Relaxed crystal structures

HfTa2Sn3 (P6/mmm), relaxed in r2SCAN:
{"group": "P6/mmm", "cell": {"a": 10.122, "c": 4.856}, "sites": [["Hf", "3f", 0.5, 0, 0], ["Ta", "6l", 0.1634, 0.3268, 0], ["Sn", "1a", 0, 0, 0], ["Sn", "2c", "1/3", "2/3", 0], ["Sn", "6k", 0.3253, 0, 0.5]]}

HfTa2Sn3 (Fmmm), relaxed in r2SCAN:
{"group": "Fmmm", "cell": {"a": 17.028, "b": 9.934, "c": 23.847}, "sites": [["Hf", "8i", 0, 0, 0.3998], ["Hf", "8i", 0, 0, 0.1871], ["Hf", "16n", 0.3323, 0, 0.1876], ["Ta", "16n", 0.1666, 0, 0.1001], ["Ta", "16j", 0.25, 0.25, 0.1033], ["Ta", "32p", 0.084, 0.2467, 0.1032], ["Sn", "8h", 0, 0.3266, 0], ["Sn", "16o", 0.3329, 0.3312, 0], ["Sn", "8i", 0, 0, 0.0623], ["Sn", "16n", 0.3324, 0, 0.063], ["Sn", "16m", 0, 0.339, 0.2019], ["Sn", "32p", 0.3332, 0.3431, 0.202]]}

HfTa3Sn4 (Fmmm), relaxed in r2SCAN:
{"group": "Fmmm", "cell": {"a": 9.872, "b": 5.665, "c": 23.832}, "sites": [["Hf", "8i", 0, 0, 0.1868], ["Ta", "8i", 0, 0, 0.4], ["Ta", "16j", 0.25, 0.25, 0.1032], ["Sn", "8g", 0.3308, 0, 0], ["Sn", "8i", 0, 0, 0.0625], ["Sn", "16n", 0.1572, 0, 0.2982]]}

Hf2Ta3Sn4 (Fmmm), no spin, relaxed in r2SCAN:
{"group": "Fmmm", "cell": {"a": 5.618, "b": 9.82, "c": 13.872}, "sites": [["Hf", "8i", 0, 0, 0.1203], ["Ta", "4b", 0, 0, 0.5], ["Ta", "8e", 0.25, 0.25, 0], ["Sn", "16m", 0, 0.3433, 0.1709]]}

HfTa2Sn3 (P212121), relaxed in r2SCAN:
{"group": "P2_12_12_1", "cell": {"a": 16.461, "b": 5.507, "c": 5.475}, "sites": [["Hf", "4a", 0.0508, 0.1454, 0.1457], ["Ta", "4a", 0.3787, 0.1294, 0.1503], ["Ta", "4a", 0.7126, 0.1456, 0.1243], ["Sn", "4a", 0.2782, 0.8426, 0.8639], ["Sn", "4a", 0.6188, 0.8401, 0.8332], ["Sn", "4a", 0.9489, 0.8574, 0.84]]}

HfTa2Sn3 (Cmmm), relaxed in r2SCAN:
{"group": "Cmmm", "cell": {"a": 5.675, "b": 9.825, "c": 14.418}, "sites": [["Hf", "4k", 0, 0, 0.3007], ["Hf", "2c", 0.5, 0, 0.5], ["Ta", "4l", 0, 0.5, 0.1703], ["Ta", "8m", 0.25, 0.25, 0.1705], ["Sn", "4i", 0, 0.3334, 0], ["Sn", "4k", 0, 0, 0.1006], ["Sn", "8n", 0, 0.3271, 0.3392], ["Sn", "2d", 0, 0, 0.5]]}

HfTa2Sn3 (Fmmm), relaxed in r2SCAN:
{"group": "Fmmm", "cell": {"a": 5.642, "b": 9.906, "c": 54.69}, "sites": [["Hf", "8i", 0, 0, 0.0823], ["Hf", "8i", 0, 0, 0.3674], ["Hf", "8i", 0, 0, 0.2668], ["Ta", "8i", 0, 0, 0.4564], ["Ta", "16j", 0.25, 0.25, 0.0449], ["Ta", "8i", 0, 0, 0.1775], ["Ta", "16j", 0.25, 0.25, 0.1765], ["Sn", "8h", 0, 0.3312, 0], ["Sn", "8i", 0, 0, 0.0275], ["Sn", "16m", 0, 0.3391, 0.0877], ["Sn", "16m", 0, 0.1576, 0.1321], ["Sn", "8i", 0, 0, 0.3173], ["Sn", "16m", 0, 0.1671, 0.2228]]}

HfTa2Sn3 (F222), relaxed in r2SCAN:
{"group": "F222", "cell": {"a": 17.063, "b": 9.899, "c": 23.891}, "sites": [["Hf", "8h", 0.25, 0.25, 0.1033], ["Hf", "8g", 0, 0, 0.1872], ["Hf", "16k", 0.3335, -0.0007, 0.1873], ["Ta", "8h", 0.25, 0.25, 0.8973], ["Ta", "8g", 0, 0, 0.3998], ["Ta", "16k", 0.1654, 0.9975, 0.1002], ["Ta", "16k", 0.0814, 0.2492, 0.1031], ["Ta", "16k", 0.0834, 0.2504, 0.8968], ["Sn", "8f", 0, 0.3315, 0], ["Sn", "16k", 0.3342, 0.3314, 0.9997], ["Sn", "8g", 0, 0, 0.0627], ["Sn", "16k", 0.3336, 0.9991, 0.063], ["Sn", "16k", -0.0004, 0.3425, 0.2019], ["Sn", "16k", 0.334, 0.3433, 0.202], ["Sn", "16k", 0.333, 0.3412, 0.7983]]}

HfTa2Sn3 (Fmmm), relaxed in r2SCAN:
{"group": "Fmmm", "cell": {"a": 5.674, "b": 29.804, "c": 23.852}, "sites": [["Hf", "8i", 0, 0, 0.4], ["Hf", "8i", 0, 0, 0.1881], ["Hf", "16m", 0, 0.3327, 0.1867], ["Ta", "16m", 0, 0.1671, 0.1003], ["Ta", "16j", 0.25, 0.25, 0.1033], ["Ta", "32p", 0.2491, 0.0849, 0.1033], ["Sn", "8h", 0, 0.1106, 0], ["Sn", "8h", 0, 0.223, 0], ["Sn", "8h", 0, 0.4422, 0], ["Sn", "8i", 0, 0, 0.0632], ["Sn", "16m", 0, 0.3326, 0.0624], ["Sn", "16m", 0, 0.1144, 0.2022], ["Sn", "16m", 0, 0.2193, 0.2018], ["Sn", "16m", 0, 0.4468, 0.2019]]}

HfTa2Sn3 (Fmmm), relaxed in r2SCAN:
{"group": "Fmmm", "cell": {"a": 5.737, "b": 9.906, "c": 53.415}, "sites": [["Hf", "8e", 0.25, 0.25, 0], ["Hf", "8i", 0, 0, 0.0561], ["Hf", "8i", 0, 0, 0.222], ["Ta", "8i", 0, 0, 0.4077], ["Ta", "16j", 0.25, 0.25, 0.0937], ["Ta", "8i", 0, 0, 0.3169], ["Ta", "16j", 0.25, 0.25, 0.1847], ["Sn", "4a", 0, 0, 0], ["Sn", "4b", 0, 0, 0.5], ["Sn", "16m", 0, 0.325, 0.0488], ["Sn", "8i", 0, 0, 0.1111], ["Sn", "16m", 0, 0.3328, 0.1386], ["Sn", "8i", 0, 0, 0.1667], ["Sn", "16m", 0, 0.3425, 0.2285]]}

Hf3Ta3Sn5 (P63/mmc), no spin, relaxed in r2SCAN:
{"group": "P6_3/mmc", "cell": {"a": 9.554, "c": 5.742}, "sites": [["Ta", "6g", 0.5, 0, 0], ["Hf", "6h", 0.1543, 0.3086, 0.25], ["Sn", "6h", 0.7909, 0.5818, 0.25], ["Sn", "2c", "1/3", "2/3", 0.25], ["Sn", "2a", 0, 0, 0]]}

HfTa2Sn3 (Amm2), relaxed in r2SCAN:
{"group": "Amm2", "cell": {"a": 17.251, "b": 9.56, "c": 16.629}, "sites": [["Sn", "2a", 0, 0, 0.158], ["Hf", "4d", 0, 0.2308, 0.9185], ["Sn", "2a", 0, 0, 0.7886], ["Sn", "4d", 0, 0.3228, 0.0992], ["Sn", "2a", 0, 0, 0.3329], ["Ta", "4c", 0.1669, 0, 0.8345], ["Hf", "8f", 0.1669, 0.2385, 0.0684], ["Sn", "4c", 0.165, 0, 0.2095], ["Sn", "8f", 0.1678, 0.3078, 0.8892], ["Sn", "4c", 0.168, 0, 0.6597], ["Sn", "4c", 0.3296, 0, 0.1649], ["Hf", "8f", 0.3346, 0.2226, 0.9172], ["Sn", "4c", 0.3331, 0, 0.7859], ["Sn", "8f", 0.3343, 0.3185, 0.0973], ["Sn", "4c", 0.3361, 0, 0.3376], ["Hf", "2b", 0.5, 0, 0.8421], ["Ta", "4e", 0.5, 0.249, 0.0659], ["Sn", "2b", 0.5, 0, 0.1981], ["Sn", "4e", 0.5, 0.3105, 0.8889], ["Sn", "2b", 0.5, 0, 0.6633], ["Ta", "4c", 0.0851, 0, 0.4924], ["Ta", "4c", 0.2494, 0, 0.493], ["Ta", "4c", 0.4194, 0, 0.4949], ["Ta", "8f", 0.084, 0.2534, 0.2435], ["Ta", "8f", 0.2502, 0.2515, 0.2426], ["Ta", "8f", 0.4174, 0.2501, 0.242], ["Sn", "4c", 0.0835, 0, 0.9937], ["Sn", "4c", 0.2492, 0, 0.9957], ["Sn", "4c", 0.4168, 0, 1.0079]]}

Hf7Ta12Sn17 (Fmmm), no spin, relaxed in r2SCAN:
{"group": "Fmmm", "cell": {"a": 5.721, "b": 9.937, "c": 53.068}, "sites": [["Hf", "8e", 0.25, 0.25, 0], ["Hf", "8i", 0, 0, 0.0548], ["Hf", "8i", 0, 0, 0.2218], ["Ta", "8i", 0, 0, 0.4077], ["Ta", "16j", 0.25, 0.25, 0.0924], ["Ta", "8i", 0, 0, 0.3173], ["Ta", "16j", 0.25, 0.25, 0.1843], ["Sn", "4a", 0, 0, 0], ["Hf", "4b", 0, 0, 0.5], ["Sn", "16m", 0, 0.3335, 0.0474], ["Sn", "8i", 0, 0, 0.1101], ["Sn", "16m", 0, 0.3318, 0.138], ["Sn", "8i", 0, 0, 0.1662], ["Sn", "16m", 0, 0.3426, 0.2284]]}

HfTa2Sn3 (C2/m), relaxed in r2SCAN:
{"group": "C2/m", "cell": {"a": 17.021, "b": 9.933, "c": 12.259, "beta": 103.37}, "sites": [["Hf", "4i", 0.2003, 0, 0.2022], ["Hf", "4i", 0.0613, 0, 0.3751], ["Hf", "4i", 0.3969, 0, 0.3749], ["Hf", "4i", 0.7289, 0, 0.3734], ["Ta", "4i", 0.5335, 0, 0.2003], ["Ta", "4i", 0.8663, 0, 0.1988], ["Ta", "8j", 0.117, 0.2533, 0.2062], ["Ta", "8j", 0.2849, 0.2533, 0.2065], ["Ta", "8j", 0.4511, 0.2499, 0.2069], ["Sn", "4i", 0.02, 0, 0.1258], ["Sn", "4i", 0.3552, 0, 0.1261], ["Sn", "4i", 0.6873, 0, 0.124], ["Sn", "4g", 0, 0.3312, 0], ["Sn", "8j", 0.3336, 0.3286, 0.0005], ["Sn", "8j", 0.0671, 0.3431, 0.404], ["Sn", "8j", 0.4007, 0.3434, 0.4036], ["Sn", "8j", 0.734, 0.3387, 0.4042]]}

HfTa2Sn3 (C2/m), relaxed in r2SCAN:
{"group": "C2/m", "cell": {"a": 5.689, "b": 71.723, "c": 5.697, "beta": 119.78}, "sites": [["Hf", "4g", 0, 0.1039, 0], ["Hf", "4g", 0, 0.2291, 0], ["Hf", "4g", 0, 0.3678, 0], ["Hf", "4h", 0, 0.0621, 0.5], ["Ta", "4g", 0, 0.0332, 0], ["Ta", "4g", 0, 0.3, 0], ["Ta", "4g", 0, 0.4658, 0], ["Ta", "4h", 0, 0.1334, 0.5], ["Ta", "4h", 0, 0.2014, 0.5], ["Ta", "4h", 0, 0.2988, 0.5], ["Ta", "4h", 0, 0.3677, 0.5], ["Ta", "4h", 0, 0.4658, 0.5], ["Sn", "4g", 0, 0.1456, 0], ["Sn", "4g", 0, 0.1878, 0], ["Sn", "4h", 0, 0.0208, 0.5], ["Sn", "4i", 0.3386, 0, 0.1694], ["Sn", "8j", 0.1581, 0.266, 0.3158], ["Sn", "8j", 0.168, 0.3329, 0.3391], ["Sn", "8j", 0.1841, 0.433, 0.8418], ["Sn", "8j", 0.1851, 0.4008, 0.3441]]}
